Relaxed crystal structures

CaMgSe2 (Fd-3m), relaxed in r2SCAN+rVV10:
{"group": "Fd-3m", "origin": 2, "cell": {"a": 11.367}, "sites": [["Ca", "16c", 0, 0, 0], ["Mg", "16d", 0.5, 0.5, 0.5], ["Se", "32e", 0.2567, 0.2567, 0.2567]]}

Mg3ZnSc8Se16 (P-4m2), relaxed in r2SCAN+rVV10:
{"group": "P-4m2", "cell": {"a": 7.842, "c": 11.088}, "sites": [["Zn", "1a", 0, 0, 0], ["Mg", "1c", 0.5, 0.5, 0.5], ["Mg", "2g", 0, 0.5, 0.2495], ["Sc", "4j", 0.2485, 0, 0.3729], ["Sc", "4k", 0.2485, 0.5, 0.8771], ["Se", "4j", 0.2582, 0, 0.1279], ["Se", "4k", 0.2347, 0.5, 0.6341], ["Se", "4k", 0.2657, 0.5, 0.1186], ["Se", "4j", 0.2364, 0, 0.6168]]}

Mg2HfSe4 (P4122), relaxed in r2SCAN+rVV10:
{"group": "P4_122", "cell": {"a": 7.888, "c": 11.023}, "sites": [["Mg", "4c", 0.2487, 0.2487, 0.375], ["Mg", "4a", 0, 0.2486, 0], ["Hf", "4b", 0.5, 0.2394, 0], ["Se", "8d", 0.9818, 0.747, 0.254], ["Se", "8d", 0.5149, 0.2569, 0.2418]]}

Mg3CdSc8Se16 (P-4m2), relaxed in r2SCAN+rVV10:
{"group": "P-4m2", "cell": {"a": 7.894, "c": 11.142}, "sites": [["Cd", "1a", 0, 0, 0], ["Mg", "1c", 0.5, 0.5, 0.5], ["Mg", "2g", 0, 0.5, 0.2498], ["Sc", "4j", 0.2506, 0, 0.3767], ["Sc", "4k", 0.252, 0.5, 0.874], ["Se", "4j", 0.2699, 0, 0.1353], ["Se", "4k", 0.2351, 0.5, 0.6312], ["Se", "4k", 0.2641, 0.5, 0.1171], ["Se", "4j", 0.2343, 0, 0.6188]]}

Mg3ZnSc8Se16 (P-4m2), relaxed in r2SCAN:
{"group": "P-4m2", "cell": {"a": 7.872, "c": 11.13}, "sites": [["Zn", "1a", 0, 0, 0], ["Mg", "1c", 0.5, 0.5, 0.5], ["Mg", "2g", 0, 0.5, 0.2496], ["Sc", "4j", 0.2485, 0, 0.373], ["Sc", "4k", 0.2486, 0.5, 0.8771], ["Se", "4j", 0.2586, 0, 0.1281], ["Se", "4k", 0.2344, 0.5, 0.6342], ["Se", "4k", 0.266, 0.5, 0.1184], ["Se", "4j", 0.236, 0, 0.6167]]}

Mg3ZnSc8Se16 (R3m), relaxed in r2SCAN+rVV10:
{"group": "R3m", "cell": {"a": 7.841, "c": 38.416}, "sites": [["Zn", "3a", 0, 0, 0.0625], ["Mg", "3a", 0, 0, 0.5627], ["Mg", "3a", 0, 0, 0.9374], ["Mg", "3a", 0, 0, 0.4376], ["Sc", "3a", 0, 0, 0.25], ["Sc", "3a", 0, 0, 0.7499], ["Sc", "9b", 0.4996, 0.5004, 0.0005], ["Sc", "9b", 0.5002, 0.4998, 0.4994], ["Se", "3a", 0, 0, 0.1267], ["Se", "3a", 0, 0, 0.6293], ["Se", "3a", 0, 0, 0.871], ["Se", "3a", 0, 0, 0.3716], ["Se", "9b", 0.8276, 0.1724, 0.0411], ["Se", "9b", 0.8235, 0.1765, 0.5401], ["Se", "9b", 0.1765, 0.8235, 0.9597], ["Se", "9b", 0.1764, 0.8236, 0.4593]]}

Mg3ZnSc8Se16 (P2/m), relaxed in r2SCAN+rVV10:
{"group": "P2/m", "cell": {"a": 7.771, "b": 7.706, "c": 10.607, "beta": 90.25}, "sites": [["Zn", "1a", 0, 0, 0], ["Mg", "1d", 0.5, 0, 0], ["Mg", "1f", 0, 0.5, 0.5], ["Mg", "1h", 0.5, 0.5, 0.5], ["Sc", "1c", 0, 0, 0.5], ["Sc", "1g", 0.5, 0, 0.5], ["Sc", "1b", 0, 0.5, 0], ["Sc", "1e", 0.5, 0.5, 0], ["Sc", "4o", 0.25, 0.2499, 0.2485], ["Se", "2m", 0.0063, 0, 0.2447], ["Se", "2m", 0.4929, 0, 0.2503], ["Se", "2n", 0.0073, 0.5, 0.2499], ["Se", "2n", 0.493, 0.5, 0.2501], ["Se", "4o", 0.2489, 0.2516, -0.0056], ["Se", "4o", 0.2491, 0.2464, 0.5042]]}
